Relaxed surfaces of Ta5N6 (P63/mcm)

Miller indices refer to the conventional cell with roughly a = 5.2 Å, c = 10.4 Å. A slab's termination, or an adsorbate's site, needn't be the most stable one. Unless it was free, the lattice is the bulk crystal's, which may come from another functional.

A (11-21) slab (60 N and 50 Ta atoms), relaxed in r2SCAN:
110
Lattice="8.9811 0 0 4.4905 10.7387 0 0 0 27.4796" pbc="T T F"
Ta 10.438 7.279 7.808
Ta 7.507 7.376 7.823
Ta 5.862 10.129 7.77
Ta 4.465 7.244 7.878
N 2.884 5.809 8.167
N 8.965 5.803 8.159
N 6.078 5.863 8.151
N 2.899 0.441 8.557
N 9.032 0.447 8.568
N 6.03 0.402 8.668
N 11.937 8.37 8.748
N 9.021 8.458 8.788
Ta 7.374 4.424 8.885
Ta 10.456 4.477 8.878
N 5.873 8.421 8.866
N 8.957 3.034 9.088
N 5.992 2.941 9.201
N 2.877 3.04 9.316
Ta 4.471 1.528 9.584
Ta 7.528 1.467 9.657
Ta 10.545 9.557 9.708
Ta 1.445 1.516 9.751
Ta 7.507 9.481 9.829
Ta 3.042 6.708 10.231
Ta 5.941 6.763 10.22
Ta 8.991 6.743 10.281
N 10.504 5.233 10.718
N 7.488 5.304 10.718
N 4.505 5.216 10.793
N 8.997 10.572 10.955
Ta 6.026 3.791 11.13
N 6.052 10.51 11.109
N 11.92 10.498 11.068
Ta 3.062 3.777 11.246
N 10.517 7.843 11.337
N 4.495 7.821 11.44
N 7.455 7.861 11.362
N 4.488 2.357 11.656
N 7.451 2.369 11.74
N 1.541 2.373 11.79
Ta 3.045 0.859 12.247
Ta 5.938 0.851 12.233
Ta 8.971 0.885 12.174
Ta 6.017 8.913 12.432
Ta 11.917 8.859 12.418
Ta 7.534 6.122 12.718
Ta 10.438 6.12 12.727
Ta 4.497 6.1 12.799
N 2.954 4.609 13.233
N 6.037 4.618 13.218
N 8.982 4.594 13.292
N 4.481 9.897 13.525
N 7.436 9.867 13.634
N 10.516 9.862 13.621
Ta 7.458 3.197 13.709
Ta 1.524 3.16 13.771
N 6.035 7.229 13.846
N 11.937 7.234 13.859
N 8.991 7.199 13.955
N 6.027 1.749 14.246
N 8.98 1.763 14.188
N 2.944 1.739 14.262
Ta 4.484 0.257 14.681
Ta 1.447 0.236 14.761
Ta 7.524 0.237 14.753
Ta 7.455 8.182 15.048
Ta 10.536 8.237 15.062
Ta 3.043 5.506 15.247
Ta 5.936 5.498 15.232
Ta 8.991 5.472 15.306
N 7.44 3.984 15.69
N 10.511 3.989 15.739
N 4.493 4.001 15.824
N 8.977 9.275 16.04
N 6.017 9.235 16.117
N 11.936 9.253 16.143
Ta 5.919 2.58 16.234
Ta 2.955 2.566 16.35
N 7.419 6.586 16.371
N 10.533 6.598 16.411
N 4.475 6.524 16.525
N 4.476 1.141 16.687
N 1.493 1.054 16.761
N 7.458 1.124 16.762
Ta 4.481 10.352 17.199
Ta 10.43 10.388 17.249
Ta 7.531 10.333 17.26
Ta 7.536 4.841 17.729
Ta 5.965 7.615 17.651
Ta 10.434 4.89 17.823
Ta 11.907 7.539 17.772
Ta 4.51 4.829 17.896
N 6.104 3.317 18.164
N 2.989 3.416 18.278
N 9.005 3.323 18.392
Ta 1.607 1.933 18.595
Ta 7.507 1.88 18.602
N 7.599 8.675 18.614
N 4.451 8.638 18.692
N 10.516 8.726 18.732
N 2.951 5.955 18.811
N 6.082 5.916 18.923
N 8.93 5.91 18.912
N 2.903 0.495 19.328
N 6.097 0.548 19.313
N 8.998 0.555 19.32
Ta 9.007 9.852 19.602
Ta 7.61 6.967 19.709
Ta 5.965 9.72 19.657
Ta 12.014 9.817 19.672

A (11-23) slab (60 N and 50 Ta atoms), relaxed in r2SCAN with the first 42 atoms held:
110
Lattice="8.9811 0 0 4.4905 13.0036 0 0 0 26.0425" pbc="T T F"
N 2.957 3.215 11.555
N 6.024 3.215 11.555
N 8.981 3.177 11.605
Ta 7.526 7.84 11.828
Ta 10.436 7.84 11.828
Ta 4.491 7.883 11.771
N 6.024 9.433 11.935
N 11.938 9.433 11.935
N 8.981 9.47 11.884
Ta 7.484 10.976 11.982
Ta 10.478 10.976 11.982
N 6.024 12.52 12.03
N 11.938 12.52 12.03
Ta 3.035 1.109 12.136
Ta 5.946 1.109 12.136
N 8.981 12.482 12.08
Ta 8.981 1.066 12.194
N 7.448 5.735 12.41
N 10.514 5.735 12.41
N 4.491 5.772 12.359
Ta 1.497 3.699 13.021
Ta 7.484 3.699 13.021
N 1.533 1.664 13.633
N 7.448 1.664 13.633
N 4.491 1.626 13.683
Ta 8.981 6.333 13.849
Ta 3.035 6.29 13.906
Ta 5.946 6.29 13.906
N 4.491 7.92 13.962
N 7.448 7.882 14.013
N 10.514 7.882 14.013
Ta 5.987 9.426 14.06
Ta 11.975 9.426 14.06
N 7.448 10.969 14.108
N 10.514 10.969 14.108
N 4.491 10.932 14.158
Ta 5.946 12.562 14.214
Ta 12.016 12.562 14.214
Ta 8.981 12.519 14.272
N 8.981 4.222 14.437
N 2.957 4.184 14.488
N 6.024 4.184 14.488
N 8.981 6.357 7.622
Ta 8.981 4.447 8.289
N 7.313 8.839 8.403
N 10.649 8.839 8.403
Ta 7.537 6.985 8.914
Ta 10.425 6.985 8.914
N 7.41 4.73 9.374
N 10.552 4.73 9.374
N 4.491 4.658 9.65
N 4.491 11.082 9.603
Ta 8.981 9.594 9.669
Ta 5.959 9.461 9.772
Ta 12.003 9.461 9.772
N 8.981 1.038 9.904
N 2.878 1.137 9.91
N 6.103 1.137 9.91
N 7.427 11.065 9.872
N 10.535 11.065 9.872
Ta 6.021 12.529 10.025
Ta 11.941 12.529 10.025
Ta 1.424 2.679 10.105
Ta 7.557 2.679 10.105
Ta 4.491 2.541 10.178
N 8.981 7.395 10.244
N 2.987 7.3 10.332
N 5.994 7.3 10.332
Ta 2.987 5.159 10.793
Ta 5.994 5.159 10.793
Ta 2.977 2.093 15.168
Ta 6.004 2.093 15.168
N 2.947 0.08 15.729
N 6.034 0.08 15.729
N 8.981 0.043 15.852
Ta 4.491 4.741 15.913
Ta 7.544 4.714 15.973
Ta 10.418 4.714 15.973
N 8.981 6.395 16.044
N 2.935 6.305 16.122
N 6.046 6.305 16.122
N 5.951 9.363 16.152
N 12.011 9.363 16.152
Ta 7.494 10.951 16.201
Ta 10.468 10.951 16.201
Ta 7.553 7.97 16.254
Ta 10.409 7.97 16.254
N 8.981 9.48 16.341
Ta 4.491 10.955 16.313
N 1.465 2.589 16.506
N 4.491 2.598 16.512
N 7.516 2.589 16.506
Ta 1.488 0.437 17.371
Ta 7.493 0.437 17.371
N 6.168 11.453 17.849
N 11.794 11.453 17.849
Ta 3.038 3.131 17.881
Ta 5.943 3.131 17.881
Ta 8.981 3.153 17.902
Ta 2.96 6.229 18.089
Ta 6.021 6.229 18.089
N 1.601 4.625 18.197
N 7.38 4.625 18.197
N 7.242 7.761 18.233
N 10.721 7.761 18.233
Ta 5.879 9.361 18.173
Ta 12.083 9.361 18.173
N 4.491 4.711 18.308
N 4.491 7.718 18.425
N 8.981 1.09 18.483

A (10-10) slab (36 N and 30 Ta atoms), relaxed in r2SCAN:
66
Lattice="5.1852 0 0 0 10.4211 0 0 0 28.3716" pbc="T T F"
N 3.275 1.23 7.493
N 3.275 3.981 7.493
Ta 1.858 2.605 7.6
Ta 4.345 2.605 8.832
Ta 2.774 5.238 8.896
Ta 2.774 10.394 8.896
N 0.909 1.253 8.969
N 0.909 3.958 8.969
N 4.305 6.479 8.973
N 4.305 9.152 8.973
Ta 0.709 7.816 9.053
Ta 0.102 5.228 10.337
Ta 0.102 10.404 10.337
N 3.505 1.267 10.366
N 3.505 3.943 10.366
Ta 1.752 2.605 10.477
N 1.726 6.5 10.459
Ta 3.396 7.816 10.494
N 1.726 9.132 10.459
N 0.821 1.259 11.933
Ta 4.277 2.605 11.923
N 0.821 3.951 11.933
N 4.364 6.465 11.942
N 4.364 9.167 11.942
Ta 0.907 7.816 11.988
Ta 1.764 2.605 13.385
Ta 5.18 5.227 13.395
Ta 3.424 7.816 13.411
Ta 5.18 10.405 13.395
N 3.489 1.255 13.47
N 3.489 3.956 13.47
N 1.703 6.465 13.502
N 1.703 9.166 13.502
N 0.89 1.255 14.869
N 0.89 3.956 14.869
N 4.289 6.465 14.902
N 4.289 9.166 14.902
Ta 2.598 0.016 14.977
Ta 4.354 2.605 14.961
Ta 2.598 5.195 14.977
Ta 0.829 7.816 14.987
N 3.414 1.254 16.429
Ta 1.686 2.605 16.384
N 3.414 3.956 16.429
N 1.771 6.47 16.438
Ta 3.501 7.816 16.449
N 1.771 9.162 16.438
N 0.867 1.289 17.912
Ta 4.382 2.605 17.878
N 0.867 3.921 17.912
Ta 0.84 7.816 17.894
Ta 2.491 0.017 18.035
Ta 2.491 5.193 18.035
N 4.273 6.478 18.006
N 4.273 9.154 18.006
Ta 1.884 2.605 19.319
N 3.473 1.269 19.398
N 3.473 3.942 19.398
N 1.684 6.463 19.403
N 1.684 9.168 19.403
Ta 5.004 0.027 19.476
Ta 5.004 5.183 19.476
Ta 3.433 7.816 19.54
Ta 0.734 7.816 20.772
N 4.503 6.44 20.879
N 4.503 9.191 20.879

A (10-11) slab (36 N and 30 Ta atoms), relaxed in r2SCAN with the first 25 atoms held:
66
Lattice="5.1852 0 0 2.5926 11.3474 0 0 0 27.9257" pbc="T T F"
Ta 4.273 10.186 11.698
N 4.3 3 11.821
Ta 5.185 7.201 12.041
N 3.415 0.069 12.228
Ta 6.025 4.2 12.423
N 3.478 8.349 12.576
N 4.3 5.461 12.882
Ta 6.938 9.61 13.034
N 1.77 2.393 13.229
Ta 2.593 6.609 13.416
N 3.478 10.809 13.636
Ta 3.505 3.624 13.76
N 6.07 7.785 13.883
Ta 2.593 0.639 14.103
N 1.77 4.854 14.29
Ta 4.345 8.985 14.485
N 4.3 1.787 14.638
N 6.07 10.246 14.944
Ta 0.84 3.048 15.096
N 3.415 7.178 15.291
Ta 5.185 0.046 15.478
N 4.3 4.247 15.698
Ta 6.866 8.409 15.822
N 1.707 1.223 15.945
Ta 2.593 5.424 16.165
N 4.108 7.915 7.494
Ta 2.54 8.923 8.16
Ta 3.484 6.119 8.482
N 6.035 10.065 8.477
N 1.711 7.169 8.722
N 4.431 4.277 9.029
Ta 1.949 0.137 9.067
Ta 5.178 8.244 9.179
N 3.537 1.319 9.352
Ta 6.091 5.462 9.748
N 3.467 9.571 9.753
Ta 5.02 2.51 9.875
N 4.285 6.641 10.271
Ta 6.941 10.785 10.358
N 1.693 3.583 10.516
N 0.825 0.651 10.814
Ta 3.423 4.817 11.017
Ta 2.543 1.811 11.217
N 5.995 8.963 11.16
N 1.718 6.031 11.613
N 3.404 9.64 16.357
Ta 3.43 2.426 16.503
N 6.095 6.564 16.744
N 1.712 3.694 17.017
Ta 4.338 7.827 17.15
N 4.319 0.593 17.285
Ta 0.927 1.821 17.783
Ta 5.178 4.688 17.753
N 6.113 9.039 17.767
N 3.486 5.979 18.015
Ta 2.716 10.356 18.335
N 4.401 2.98 18.486
Ta 1.771 7.196 18.658
N 1.73 0.125 18.852
Ta 3.474 1.183 19.025
N 3.453 8.522 19.071
N 5.913 5.478 19.37
Ta 5.303 9.605 19.46
Ta 4.445 6.749 19.81
N 6.778 10.813 19.957
N 5.855 7.967 20.402
